Relaxed structures from a DFT study of H at the coincidence interface of Cu(111) with Ta-terminated WC-type TaN(0001)

They can include metastable forms and reference structures, such as a clean host or a free molecule. Learned potentials proposed many of the starting structures, and made any amorphous part.

A periodic cell (Cu84HN27Ta36), relaxed in r2SCAN with the first 30 atoms held:
148
Lattice="7.5849 4.3791 0 -7.5849 4.3791 0 0 0 25.7241" pbc="T T T"
N 2.486 1.462 21.23
N -0.05 2.927 21.23
N 5.007 2.927 21.23
N -2.579 4.377 21.23
N 2.478 4.377 21.23
N 7.535 4.377 21.23
N -0.042 5.841 21.23
N 5.015 5.841 21.23
N 2.478 7.306 21.23
Ta -0.865 1.463 22.699
Ta -3.431 2.9 22.699
Ta 1.626 2.899 22.699
Ta -5.96 4.403 22.699
Ta -0.904 4.404 22.699
Ta 4.153 4.404 22.699
Ta -3.393 5.842 22.699
Ta 1.664 5.842 22.699
Ta -0.902 7.279 22.699
Cu -1.906 1.466 25.014
Cu 0.795 1.462 24.975
Cu -5.442 3.501 25.014
Cu -0.385 3.5 25.014
Cu 4.672 3.501 25.014
Cu -2.908 3.8 25.014
Cu 2.149 3.8 25.014
Cu -4.434 5.844 25.014
Cu -1.733 5.841 24.975
Cu 0.622 5.845 25.014
Cu 3.324 5.841 24.975
Cu -0.38 8.179 25.014
Cu -0.483 0.769 1.364
Cu -4.22 2.914 1.364
Cu -1.732 2.921 1.359
Cu 0.836 2.914 1.365
Cu 3.324 2.921 1.357
Cu -5.55 5.079 1.366
Cu -3.012 5.148 1.365
Cu -0.494 5.078 1.365
Cu 2.045 5.148 1.365
Cu 4.563 5.078 1.366
Cu -1.693 7.293 1.365
Cu 0.796 7.3 1.357
Cu -2.992 2.182 3.429
Cu -0.465 2.197 3.429
Cu 2.065 2.183 3.429
Cu -6.798 4.377 3.429
Cu -4.261 4.378 3.425
Cu -1.742 4.377 3.43
Cu 0.794 4.379 3.425
Cu 3.315 4.377 3.429
Cu 5.852 4.38 3.425
Cu -2.994 6.576 3.428
Cu -0.464 6.562 3.428
Cu 2.063 6.576 3.428
Cu -1.728 1.46 5.491
Cu 0.798 1.457 5.489
Cu -2.997 3.645 5.493
Cu 2.058 3.646 5.492
Cu -5.525 3.65 5.49
Cu -0.47 3.65 5.492
Cu 4.588 3.651 5.491
Cu -4.257 5.838 5.49
Cu -1.731 5.838 5.489
Cu 0.799 5.838 5.489
Cu 3.324 5.837 5.489
Cu -0.47 8.025 5.49
Cu -0.462 0.721 7.552
Cu -4.268 2.918 7.553
Cu -1.731 2.919 7.564
Cu 0.788 2.914 7.551
Cu 3.326 2.919 7.555
Cu -5.517 5.113 7.553
Cu -2.987 5.101 7.551
Cu -0.461 5.115 7.552
Cu 2.064 5.1 7.554
Cu 4.593 5.117 7.551
Cu -1.738 7.298 7.554
Cu 0.797 7.298 7.554
Cu -0.484 2.143 9.625
Cu -3.025 2.223 9.625
Cu 2.037 2.216 9.617
Cu -6.745 4.381 9.617
Cu -4.246 4.383 9.613
Cu -1.684 4.385 9.623
Cu 0.797 4.362 9.613
Cu 3.364 4.384 9.616
Cu 5.842 4.384 9.613
Cu -3.008 6.531 9.618
Cu 2.044 6.529 9.619
Cu -0.49 6.6 9.618
Cu 0.803 1.443 11.736
Cu -1.925 1.458 11.704
Cu -5.394 3.533 11.661
Cu -0.373 3.476 11.707
Cu 4.668 3.501 11.695
Cu -2.891 3.81 11.703
Cu 2.152 3.785 11.692
Cu -4.424 5.839 11.692
Cu -1.722 5.849 11.736
Cu 0.634 5.778 11.659
Cu 3.31 5.839 11.736
Cu -0.43 8.191 11.657
H 0.794 7.301 13.146
Ta -0.866 1.467 14.012
Ta -3.426 2.897 14.012
Ta 1.626 2.899 14.014
Ta -5.941 4.429 14.03
Ta -0.907 4.4 14.012
Ta 4.153 4.401 14.015
Ta -3.394 5.842 14.014
Ta 1.677 5.811 14.029
Ta -0.936 7.282 14.029
N 2.487 1.462 15.487
N -0.051 2.927 15.483
N 5.005 2.927 15.487
N -2.579 4.376 15.483
N 2.477 4.376 15.487
N 7.535 4.378 15.485
N -0.044 5.841 15.484
N 5.015 5.841 15.483
N 2.478 7.304 15.484
Ta -0.891 1.462 16.909
Ta -3.418 2.921 16.909
Ta 1.637 2.922 16.91
Ta -5.947 4.38 16.913
Ta -0.891 4.381 16.909
Ta 4.167 4.381 16.911
Ta -3.419 5.84 16.91
Ta 1.637 5.841 16.913
Ta -0.89 7.301 16.913
N 2.481 1.462 18.358
N -0.048 2.922 18.357
N 5.008 2.922 18.358
N -2.576 4.381 18.357
N 2.481 4.381 18.358
N 7.537 4.381 18.358
N -0.047 5.841 18.358
N 5.01 5.841 18.357
N 2.481 7.301 18.358
Ta -0.891 1.462 19.806
Ta -3.418 2.922 19.806
Ta 1.638 2.922 19.806
Ta -5.946 4.381 19.806
Ta -0.89 4.381 19.806
Ta 4.167 4.381 19.806
Ta -3.419 5.841 19.806
Ta 1.638 5.841 19.806
Ta -0.89 7.301 19.806

A periodic cell (Cu84HN27Ta36), relaxed in r2SCAN with the first 30 atoms held:
148
Lattice="7.5849 4.3791 0 -7.5849 4.3791 0 0 0 25.7241" pbc="T T T"
N 2.486 1.462 21.23
N -0.05 2.927 21.23
N 5.007 2.927 21.23
N -2.579 4.377 21.23
N 2.478 4.377 21.23
N 7.535 4.377 21.23
N -0.042 5.841 21.23
N 5.015 5.841 21.23
N 2.478 7.306 21.23
Ta -0.865 1.463 22.699
Ta -3.431 2.9 22.699
Ta 1.626 2.899 22.699
Ta -5.96 4.403 22.699
Ta -0.904 4.404 22.699
Ta 4.153 4.404 22.699
Ta -3.393 5.842 22.699
Ta 1.664 5.842 22.699
Ta -0.902 7.279 22.699
Cu -1.906 1.466 25.014
Cu 0.795 1.462 24.975
Cu -5.442 3.501 25.014
Cu -0.385 3.5 25.014
Cu 4.672 3.501 25.014
Cu -2.908 3.8 25.014
Cu 2.149 3.8 25.014
Cu -4.434 5.844 25.014
Cu -1.733 5.841 24.975
Cu 0.622 5.845 25.014
Cu 3.324 5.841 24.975
Cu -0.38 8.179 25.014
Cu -0.482 0.771 1.364
Cu -4.22 2.916 1.365
Cu -1.731 2.923 1.358
Cu 0.837 2.916 1.364
Cu 3.325 2.922 1.358
Cu -5.549 5.08 1.366
Cu -3.01 5.15 1.365
Cu -0.492 5.08 1.365
Cu 4.564 5.08 1.366
Cu 2.046 5.15 1.364
Cu -1.691 7.295 1.365
Cu 0.797 7.302 1.358
Cu -2.99 2.185 3.428
Cu -0.463 2.199 3.428
Cu 2.066 2.185 3.428
Cu -6.796 4.38 3.429
Cu -4.26 4.382 3.425
Cu -1.739 4.38 3.429
Cu 0.797 4.382 3.424
Cu 3.317 4.381 3.429
Cu 5.854 4.382 3.425
Cu -2.991 6.579 3.428
Cu -0.463 6.564 3.428
Cu 2.065 6.578 3.428
Cu -1.725 1.463 5.49
Cu 0.8 1.46 5.49
Cu 2.061 3.65 5.49
Cu -5.523 3.654 5.49
Cu -2.995 3.65 5.491
Cu -0.466 3.654 5.489
Cu 4.59 3.655 5.491
Cu -4.255 5.843 5.49
Cu -1.73 5.841 5.49
Cu 0.802 5.842 5.489
Cu 3.329 5.842 5.49
Cu -0.468 8.028 5.492
Cu -0.458 5.119 7.549
Cu 2.069 5.105 7.55
Cu -0.459 0.722 7.553
Cu -4.262 2.923 7.553
Cu -1.727 2.925 7.556
Cu 0.793 2.923 7.55
Cu 3.328 2.923 7.556
Cu -5.515 5.117 7.553
Cu -2.989 5.107 7.553
Cu 4.602 5.121 7.553
Cu -1.739 7.303 7.554
Cu 0.801 7.302 7.556
Cu -0.479 2.148 9.609
Cu -3.015 2.227 9.623
Cu 2.038 2.22 9.612
Cu -6.742 4.385 9.623
Cu -4.255 4.382 9.625
Cu -1.69 4.392 9.611
Cu 0.802 4.381 9.624
Cu 3.376 4.39 9.609
Cu 5.859 4.381 9.631
Cu -3.009 6.535 9.624
Cu 2.056 6.535 9.612
Cu -0.494 6.607 9.609
Cu -1.92 1.45 11.704
Cu 0.798 1.48 11.733
Cu -5.422 3.509 11.697
Cu -0.428 3.494 11.658
Cu 4.701 3.491 11.707
Cu -2.913 3.806 11.696
Cu 2.189 3.759 11.658
Cu -4.429 5.828 11.694
Cu -1.711 5.835 11.734
Cu 3.315 5.831 11.733
Cu 0.648 5.889 11.655
Cu -0.373 8.202 11.707
H 0.795 4.383 13.153
Ta -0.865 1.455 14.012
Ta -3.433 2.902 14.014
Ta 1.645 2.873 14.03
Ta -5.957 4.404 14.014
Ta -0.936 4.399 14.03
Ta 4.159 4.406 14.012
Ta -3.393 5.839 14.013
Ta 1.677 5.871 14.029
Ta -0.908 7.283 14.012
N 2.487 1.462 15.487
N -0.05 2.925 15.485
N 5.006 2.927 15.483
N -2.579 4.376 15.487
N 2.479 4.378 15.485
N 7.534 4.376 15.483
N -0.044 5.842 15.484
N 5.015 5.841 15.483
N 2.477 7.307 15.487
Ta -0.89 1.462 16.909
Ta -3.418 2.921 16.91
Ta 1.639 2.922 16.913
Ta -5.947 4.381 16.91
Ta -0.89 4.381 16.913
Ta 4.167 4.381 16.909
Ta -3.418 5.842 16.91
Ta 1.637 5.841 16.913
Ta -0.891 7.301 16.909
N 2.482 1.462 18.358
N -0.048 2.922 18.358
N 5.009 2.922 18.357
N -2.576 4.381 18.358
N 2.481 4.381 18.358
N 7.537 4.381 18.357
N -0.047 5.841 18.358
N 5.01 5.841 18.357
N 2.481 7.302 18.358
Ta -0.89 1.462 19.806
Ta -3.418 2.922 19.806
Ta 1.639 2.922 19.806
Ta -5.946 4.381 19.806
Ta -0.89 4.381 19.806
Ta 4.167 4.381 19.806
Ta -3.419 5.841 19.806
Ta 1.638 5.841 19.806
Ta -0.89 7.301 19.806

A periodic cell (Cu84HN27Ta36), relaxed in r2SCAN with the first 30 atoms held:
148
Lattice="7.5849 4.3791 0 -7.5849 4.3791 0 0 0 25.7241" pbc="T T T"
N 2.486 1.462 21.23
N -0.05 2.927 21.23
N 5.007 2.927 21.23
N -2.579 4.377 21.23
N 2.478 4.377 21.23
N 7.535 4.377 21.23
N -0.042 5.841 21.23
N 5.015 5.841 21.23
N 2.478 7.306 21.23
Ta -0.865 1.463 22.699
Ta -3.431 2.9 22.699
Ta 1.626 2.899 22.699
Ta -5.96 4.403 22.699
Ta -0.904 4.404 22.699
Ta 4.153 4.404 22.699
Ta -3.393 5.842 22.699
Ta 1.664 5.842 22.699
Ta -0.902 7.279 22.699
Cu -1.906 1.466 25.014
Cu 0.795 1.462 24.975
Cu -5.442 3.501 25.014
Cu -0.385 3.5 25.014
Cu 4.672 3.501 25.014
Cu -2.908 3.8 25.014
Cu 2.149 3.8 25.014
Cu -4.434 5.844 25.014
Cu -1.733 5.841 24.975
Cu 0.622 5.845 25.014
Cu 3.324 5.841 24.975
Cu -0.38 8.179 25.014
Cu -0.467 0.774 1.363
Cu -4.205 2.918 1.361
Cu -1.718 2.924 1.356
Cu 0.851 2.919 1.362
Cu 3.338 2.925 1.354
Cu -5.535 5.082 1.363
Cu -0.478 5.082 1.365
Cu 4.579 5.082 1.365
Cu -2.996 5.153 1.363
Cu 2.06 5.153 1.363
Cu -1.676 7.297 1.361
Cu 0.811 7.304 1.357
Cu -2.964 2.189 3.426
Cu -0.437 2.205 3.425
Cu 2.092 2.19 3.422
Cu -6.769 4.386 3.424
Cu -4.233 4.386 3.418
Cu -1.714 4.384 3.426
Cu 0.823 4.388 3.422
Cu 3.343 4.384 3.425
Cu 5.882 4.387 3.422
Cu -2.964 6.584 3.421
Cu -0.434 6.569 3.426
Cu 2.093 6.582 3.425
Cu -1.687 1.47 5.489
Cu 0.838 1.471 5.483
Cu -5.483 3.66 5.482
Cu -2.958 3.655 5.484
Cu -0.429 3.663 5.488
Cu 2.099 3.657 5.484
Cu 4.631 3.662 5.482
Cu -4.215 5.849 5.477
Cu -1.69 5.849 5.481
Cu 0.843 5.85 5.489
Cu 3.368 5.844 5.488
Cu -0.423 8.039 5.486
Cu -4.214 2.924 7.541
Cu 0.839 2.936 7.543
Cu 3.382 2.934 7.538
Cu -5.463 5.126 7.537
Cu -2.935 5.115 7.538
Cu -1.674 7.318 7.534
Cu -0.403 0.739 7.551
Cu -1.681 2.934 7.552
Cu -0.408 5.132 7.55
Cu 2.121 5.109 7.554
Cu 4.653 5.124 7.553
Cu 0.857 7.313 7.557
Cu -2.957 2.23 9.609
Cu -0.418 2.178 9.612
Cu 2.097 2.243 9.577
Cu -6.673 4.398 9.62
Cu -4.184 4.371 9.587
Cu -1.622 4.4 9.619
Cu 0.864 4.393 9.624
Cu 3.437 4.392 9.624
Cu 5.938 4.396 9.621
Cu 2.115 6.539 9.62
Cu -2.912 6.567 9.569
Cu -0.421 6.621 9.614
Cu -4.242 5.867 11.508
Cu -1.829 1.474 11.666
Cu 0.891 1.481 11.685
Cu -5.342 3.52 11.699
Cu -0.286 3.515 11.718
Cu 4.789 3.536 11.7
Cu -2.816 3.789 11.707
Cu 2.226 3.814 11.711
Cu -1.658 5.849 11.734
Cu 0.693 5.853 11.671
Cu 3.398 5.851 11.738
Cu -0.281 8.198 11.727
H 2.475 1.457 13.026
Ta -0.87 1.459 14.005
Ta -3.441 2.9 14.015
Ta 1.606 2.913 14.039
Ta -5.981 4.385 14.039
Ta -0.916 4.401 14.019
Ta 4.144 4.399 14.014
Ta -3.399 5.838 14.017
Ta 1.657 5.838 14.01
Ta -0.916 7.279 14.019
N 2.475 1.46 15.507
N -0.059 2.93 15.489
N 4.999 2.922 15.485
N -2.585 4.378 15.485
N 2.468 4.378 15.489
N 7.525 4.371 15.489
N -0.051 5.84 15.484
N 5.008 5.839 15.478
N 2.468 7.301 15.489
Ta -0.897 1.461 16.909
Ta -3.425 2.921 16.91
Ta 1.631 2.921 16.918
Ta -5.954 4.379 16.918
Ta -0.897 4.381 16.912
Ta 4.16 4.379 16.91
Ta -3.426 5.84 16.913
Ta 1.63 5.84 16.911
Ta -0.897 7.299 16.912
N 2.477 1.461 18.362
N -0.053 2.921 18.359
N 5.004 2.921 18.359
N -2.581 4.38 18.359
N 2.476 4.381 18.36
N 7.532 4.38 18.36
N -0.051 5.84 18.359
N 5.006 5.84 18.356
N 2.476 7.299 18.36
Ta -0.893 1.461 19.806
Ta -3.42 2.921 19.806
Ta 1.636 2.922 19.808
Ta -5.949 4.38 19.808
Ta -0.892 4.38 19.806
Ta 4.165 4.38 19.806
Ta -3.421 5.841 19.807
Ta 1.635 5.84 19.806
Ta -0.892 7.301 19.806

A periodic cell (Cu84HN27Ta36), relaxed in r2SCAN with the first 30 atoms held:
148
Lattice="7.5849 4.3791 0 -7.5849 4.3791 0 0 0 25.7241" pbc="T T T"
N 2.486 1.462 21.23
N -0.05 2.927 21.23
N 5.007 2.927 21.23
N -2.579 4.377 21.23
N 2.478 4.377 21.23
N 7.535 4.377 21.23
N -0.042 5.841 21.23
N 5.015 5.841 21.23
N 2.478 7.306 21.23
Ta -0.865 1.463 22.699
Ta -3.431 2.9 22.699
Ta 1.626 2.899 22.699
Ta -5.96 4.403 22.699
Ta -0.904 4.404 22.699
Ta 4.153 4.404 22.699
Ta -3.393 5.842 22.699
Ta 1.664 5.842 22.699
Ta -0.902 7.279 22.699
Cu -1.906 1.466 25.014
Cu 0.795 1.462 24.975
Cu -5.442 3.501 25.014
Cu -0.385 3.5 25.014
Cu 4.672 3.501 25.014
Cu -2.908 3.8 25.014
Cu 2.149 3.8 25.014
Cu -4.434 5.844 25.014
Cu -1.733 5.841 24.975
Cu 0.622 5.845 25.014
Cu 3.324 5.841 24.975
Cu -0.38 8.179 25.014
Cu -0.483 0.771 1.361
Cu -4.221 2.916 1.362
Cu -1.733 2.923 1.356
Cu 0.837 2.916 1.361
Cu 3.325 2.923 1.355
Cu -5.55 5.08 1.362
Cu -0.494 5.08 1.363
Cu 2.045 5.15 1.362
Cu 4.564 5.08 1.363
Cu -3.011 5.151 1.362
Cu -1.691 7.295 1.362
Cu 0.796 7.301 1.356
Cu -2.993 2.186 3.425
Cu -0.465 2.2 3.421
Cu 2.066 2.186 3.422
Cu -6.798 4.379 3.422
Cu -4.262 4.383 3.419
Cu -1.743 4.381 3.425
Cu 0.796 4.381 3.419
Cu 3.317 4.381 3.425
Cu 5.853 4.383 3.419
Cu -2.992 6.58 3.424
Cu -0.463 6.563 3.425
Cu 2.064 6.577 3.424
Cu -1.73 1.465 5.48
Cu 0.798 1.462 5.476
Cu -5.525 3.652 5.481
Cu -3.001 3.652 5.487
Cu -0.47 3.655 5.481
Cu 2.062 3.651 5.481
Cu 4.592 3.657 5.486
Cu -4.255 5.844 5.481
Cu -1.73 5.841 5.487
Cu 0.801 5.838 5.485
Cu 3.326 5.841 5.489
Cu -0.468 8.027 5.482
Cu -0.463 0.726 7.531
Cu -1.737 2.928 7.543
Cu 0.792 2.925 7.532
Cu 3.334 2.928 7.542
Cu -5.515 5.118 7.531
Cu -2.993 5.108 7.549
Cu -0.461 5.116 7.549
Cu -1.734 7.303 7.55
Cu 0.799 7.294 7.542
Cu -4.27 2.923 7.552
Cu 2.069 5.101 7.552
Cu 4.599 5.123 7.551
Cu -3.024 2.229 9.618
Cu -0.495 2.17 9.573
Cu 2.058 2.23 9.572
Cu -6.75 4.368 9.572
Cu -4.262 4.385 9.621
Cu -1.697 4.391 9.612
Cu 0.799 4.376 9.62
Cu 3.374 4.391 9.617
Cu 5.862 4.384 9.62
Cu -3.002 6.54 9.614
Cu 2.047 6.527 9.618
Cu -0.489 6.596 9.613
Cu 0.8 1.463 11.535
Cu -1.9 1.457 11.689
Cu -5.431 3.506 11.692
Cu -0.389 3.508 11.685
Cu 4.689 3.507 11.696
Cu -2.912 3.806 11.695
Cu 2.149 3.801 11.691
Cu -4.419 5.848 11.683
Cu -1.729 5.842 11.733
Cu 0.625 5.83 11.693
Cu 3.327 5.842 11.732
Cu -0.374 8.166 11.685
H 0.795 1.463 13.221
Ta -0.906 1.462 14.039
Ta -3.432 2.899 14.013
Ta 1.645 2.935 14.039
Ta -5.94 4.367 14.039
Ta -0.905 4.408 14.013
Ta 4.152 4.404 14.013
Ta -3.389 5.84 14.012
Ta 1.664 5.842 14.012
Ta -0.906 7.276 14.012
N 2.489 1.462 15.49
N -0.053 2.93 15.491
N 5.006 2.926 15.484
N -2.579 4.377 15.484
N 2.477 4.377 15.487
N 7.532 4.374 15.491
N -0.043 5.842 15.484
N 5.014 5.841 15.487
N 2.477 7.307 15.487
Ta -0.89 1.462 16.916
Ta -3.418 2.923 16.911
Ta 1.638 2.922 16.916
Ta -5.947 4.382 16.916
Ta -0.891 4.382 16.911
Ta 4.167 4.38 16.911
Ta -3.419 5.841 16.911
Ta 1.636 5.841 16.911
Ta -0.891 7.301 16.911
N 2.481 1.462 18.36
N -0.048 2.922 18.36
N 5.008 2.922 18.358
N -2.577 4.381 18.358
N 2.48 4.381 18.359
N 7.537 4.381 18.36
N -0.047 5.841 18.358
N 5.009 5.841 18.359
N 2.481 7.301 18.359
Ta -0.891 1.462 19.807
Ta -3.418 2.922 19.806
Ta 1.638 2.922 19.807
Ta -5.946 4.381 19.807
Ta -0.89 4.381 19.807
Ta 4.167 4.381 19.806
Ta -3.419 5.841 19.807
Ta 1.638 5.841 19.806
Ta -0.89 7.301 19.806

A periodic cell (Cu83HN27Ta36), relaxed in r2SCAN with the first 30 atoms held:
147
Lattice="7.5849 4.3791 0 -7.5849 4.3791 0 0 0 25.7241" pbc="T T T"
N 2.486 1.462 21.23
N -0.05 2.927 21.23
N 5.007 2.927 21.23
N -2.579 4.377 21.23
N 2.478 4.377 21.23
N 7.535 4.377 21.23
N -0.042 5.841 21.23
N 5.015 5.841 21.23
N 2.478 7.306 21.23
Ta -0.865 1.463 22.699
Ta -3.431 2.9 22.699
Ta 1.626 2.899 22.699
Ta -5.96 4.403 22.699
Ta -0.904 4.404 22.699
Ta 4.153 4.404 22.699
Ta -3.393 5.842 22.699
Ta 1.664 5.842 22.699
Ta -0.902 7.279 22.699
Cu -1.906 1.466 25.014
Cu 0.795 1.462 24.975
Cu -5.442 3.501 25.014
Cu -0.385 3.5 25.014
Cu 4.672 3.501 25.014
Cu -2.908 3.8 25.014
Cu 2.149 3.8 25.014
Cu -4.434 5.844 25.014
Cu -1.733 5.841 24.975
Cu 0.622 5.845 25.014
Cu 3.324 5.841 24.975
Cu -0.38 8.179 25.014
Cu -0.481 0.77 1.373
Cu -4.22 2.917 1.371
Cu -1.731 2.922 1.366
Cu 0.836 2.916 1.373
Cu 3.325 2.922 1.366
Cu -5.548 5.081 1.374
Cu -3.009 5.149 1.374
Cu -0.492 5.082 1.375
Cu 2.046 5.149 1.372
Cu 4.566 5.081 1.373
Cu -1.692 7.295 1.373
Cu 0.797 7.302 1.366
Cu -2.99 2.186 3.441
Cu -0.463 2.2 3.444
Cu 2.067 2.184 3.445
Cu -6.797 4.38 3.446
Cu -4.26 4.382 3.44
Cu -1.738 4.38 3.447
Cu 0.797 4.382 3.44
Cu 3.317 4.38 3.442
Cu 5.854 4.382 3.44
Cu -2.992 6.577 3.446
Cu -0.463 6.565 3.446
Cu 2.065 6.578 3.441
Cu -1.725 1.464 5.509
Cu 0.8 1.462 5.515
Cu -2.995 3.65 5.512
Cu 2.063 3.648 5.511
Cu -5.524 3.654 5.51
Cu -0.464 3.657 5.517
Cu 4.591 3.654 5.511
Cu -4.253 5.838 5.516
Cu -1.729 5.841 5.521
Cu 0.802 5.842 5.51
Cu 3.328 5.841 5.507
Cu -0.471 8.03 5.517
Cu -0.46 0.726 7.583
Cu -4.266 2.925 7.575
Cu -1.725 2.927 7.58
Cu 0.793 2.924 7.583
Cu 3.331 2.92 7.579
Cu -5.514 5.119 7.583
Cu -2.986 5.098 7.594
Cu -0.452 5.124 7.593
Cu 2.069 5.103 7.574
Cu 4.601 5.121 7.574
Cu -1.742 7.304 7.593
Cu 0.796 7.303 7.58
Cu -3.021 2.239 9.629
Cu 3.384 4.385 9.629
Cu 2.039 6.523 9.63
Cu -0.478 2.142 9.651
Cu 2.03 2.231 9.651
Cu -6.732 4.395 9.652
Cu -4.271 4.391 9.677
Cu -1.666 4.38 9.667
Cu 0.802 4.363 9.675
Cu 5.874 4.391 9.675
Cu -3.023 6.521 9.667
Cu -0.492 6.625 9.667
Cu -1.948 1.512 11.715
Cu -5.453 3.433 11.719
Cu 4.731 3.507 11.714
Cu -2.929 3.843 11.715
Cu 2.222 3.816 11.718
Cu -1.73 5.844 11.739
Cu 0.603 5.793 11.713
Cu 3.329 5.841 11.728
Cu -0.181 3.259 11.793
Cu -4.745 5.791 11.794
Cu -0.263 8.47 11.793
H 0.795 1.464 13.053
Ta -0.889 1.462 14.03
Ta -3.433 2.899 14.011
Ta 1.638 2.921 14.03
Ta -5.947 4.382 14.031
Ta -0.904 4.402 13.989
Ta 4.154 4.406 14.011
Ta -3.393 5.842 13.989
Ta 1.666 5.839 14.011
Ta -0.901 7.279 13.99
N 2.486 1.462 15.481
N -0.051 2.927 15.481
N 5.009 2.925 15.47
N -2.578 4.38 15.47
N 2.478 4.375 15.482
N 7.535 4.377 15.481
N -0.045 5.84 15.47
N 5.016 5.842 15.482
N 2.477 7.307 15.482
Ta -0.89 1.462 16.911
Ta -3.417 2.924 16.905
Ta 1.638 2.922 16.911
Ta -5.947 4.381 16.911
Ta -0.891 4.382 16.9
Ta 4.168 4.38 16.905
Ta -3.418 5.841 16.9
Ta 1.636 5.841 16.905
Ta -0.89 7.3 16.9
N 2.483 1.462 18.354
N -0.048 2.923 18.354
N 5.009 2.922 18.351
N -2.576 4.382 18.351
N 2.481 4.382 18.354
N 7.537 4.38 18.354
N -0.048 5.841 18.351
N 5.009 5.841 18.354
N 2.481 7.301 18.354
Ta -0.891 1.462 19.805
Ta -3.418 2.922 19.803
Ta 1.638 2.922 19.805
Ta -5.946 4.381 19.805
Ta -0.89 4.381 19.803
Ta 4.167 4.381 19.803
Ta -3.419 5.841 19.802
Ta 1.638 5.841 19.803
Ta -0.89 7.301 19.803

A periodic cell (Cu84HN27Ta36), relaxed in r2SCAN with the first 30 atoms held:
148
Lattice="7.5849 4.3791 0 -7.5849 4.3791 0 0 0 25.7241" pbc="T T T"
N 2.486 1.462 21.23
N -0.05 2.927 21.23
N 5.007 2.927 21.23
N -2.579 4.377 21.23
N 2.478 4.377 21.23
N 7.535 4.377 21.23
N -0.042 5.841 21.23
N 5.015 5.841 21.23
N 2.478 7.306 21.23
Ta -0.865 1.463 22.699
Ta -3.431 2.9 22.699
Ta 1.626 2.899 22.699
Ta -5.96 4.403 22.699
Ta -0.904 4.404 22.699
Ta 4.153 4.404 22.699
Ta -3.393 5.842 22.699
Ta 1.664 5.842 22.699
Ta -0.902 7.279 22.699
Cu -1.906 1.466 25.014
Cu 0.795 1.462 24.975
Cu -5.442 3.501 25.014
Cu -0.385 3.5 25.014
Cu 4.672 3.501 25.014
Cu -2.908 3.8 25.014
Cu 2.149 3.8 25.014
Cu -4.434 5.844 25.014
Cu -1.733 5.841 24.975
Cu 0.622 5.845 25.014
Cu 3.324 5.841 24.975
Cu -0.38 8.179 25.014
Cu -0.498 0.762 1.363
Cu -4.234 2.906 1.365
Cu -1.747 2.914 1.356
Cu 0.822 2.907 1.365
Cu 3.31 2.914 1.356
Cu -5.564 5.072 1.361
Cu -3.025 5.141 1.364
Cu -0.507 5.071 1.364
Cu 2.03 5.14 1.363
Cu 4.549 5.072 1.364
Cu -1.706 7.286 1.364
Cu 0.782 7.293 1.356
Cu -3.018 2.17 3.428
Cu -0.492 2.184 3.424
Cu 2.039 2.17 3.423
Cu -6.823 4.364 3.422
Cu -4.287 4.367 3.419
Cu -1.767 4.364 3.428
Cu 0.77 4.366 3.424
Cu 3.29 4.364 3.428
Cu 5.826 4.367 3.422
Cu -0.489 6.548 3.426
Cu -3.017 6.564 3.425
Cu 2.038 6.561 3.424
Cu -1.766 1.441 5.486
Cu 0.76 1.44 5.478
Cu -5.562 3.63 5.479
Cu -3.037 3.629 5.487
Cu -0.505 3.63 5.489
Cu 2.023 3.625 5.488
Cu 4.552 3.632 5.49
Cu -4.292 5.821 5.48
Cu -1.767 5.819 5.488
Cu 0.764 5.817 5.486
Cu 3.288 5.818 5.489
Cu -0.505 8.006 5.484
Cu -0.513 0.702 7.54
Cu -1.783 2.897 7.55
Cu -5.565 5.09 7.527
Cu -3.039 5.08 7.547
Cu -0.509 5.087 7.546
Cu 2.018 5.071 7.548
Cu 4.546 5.092 7.548
Cu -1.781 7.275 7.549
Cu 0.753 7.265 7.546
Cu -4.318 2.893 7.551
Cu 0.743 2.889 7.553
Cu 3.281 2.891 7.555
Cu -0.554 2.129 9.61
Cu -3.078 2.186 9.62
Cu 1.982 2.205 9.615
Cu -6.844 4.329 9.566
Cu -4.3 4.335 9.606
Cu 0.733 4.347 9.622
Cu 3.31 4.349 9.611
Cu -1.75 4.361 9.61
Cu 5.789 4.353 9.618
Cu -3.055 6.504 9.616
Cu 1.991 6.482 9.622
Cu -0.545 6.56 9.617
H -5.648 5.041 10.659
Cu -1.939 1.415 11.708
Cu -5.505 3.425 11.734
Cu -0.451 3.475 11.691
Cu 4.594 3.471 11.694
Cu -2.964 3.764 11.679
Cu 2.07 3.796 11.687
Cu -1.803 5.812 11.739
Cu 0.552 5.799 11.718
Cu 3.297 5.802 11.733
Cu -0.472 8.136 11.667
Cu 0.711 1.433 11.766
Cu -4.48 5.822 11.757
Ta -0.862 1.468 14.019
Ta -3.427 2.902 14.011
Ta 1.633 2.9 14.014
Ta -5.953 4.409 14.037
Ta -0.894 4.409 14.016
Ta 4.164 4.409 14.016
Ta -3.383 5.846 14.028
Ta 1.667 5.846 14.014
Ta -0.894 7.281 14.012
N 2.494 1.466 15.489
N -0.045 2.93 15.486
N 5.014 2.932 15.488
N -2.572 4.379 15.487
N 2.484 4.381 15.484
N 7.539 4.382 15.488
N -0.036 5.844 15.485
N 5.018 5.845 15.486
N 2.483 7.309 15.487
Ta -0.886 1.465 16.912
Ta -3.414 2.925 16.91
Ta 1.643 2.925 16.91
Ta -5.942 4.384 16.915
Ta -0.885 4.383 16.91
Ta 4.171 4.384 16.91
Ta -3.414 5.844 16.914
Ta 1.642 5.844 16.91
Ta -0.885 7.304 16.911
N 2.484 1.465 18.36
N -0.044 2.924 18.358
N 5.012 2.925 18.359
N -2.573 4.383 18.359
N 2.484 4.383 18.358
N 7.54 4.383 18.359
N -0.044 5.843 18.358
N 5.013 5.843 18.358
N 2.484 7.303 18.359
Ta -0.889 1.463 19.806
Ta -3.416 2.923 19.806
Ta 1.64 2.923 19.806
Ta -5.945 4.382 19.807
Ta -0.888 4.382 19.806
Ta 4.169 4.382 19.806
Ta -3.417 5.842 19.806
Ta 1.639 5.842 19.806
Ta -0.888 7.302 19.806
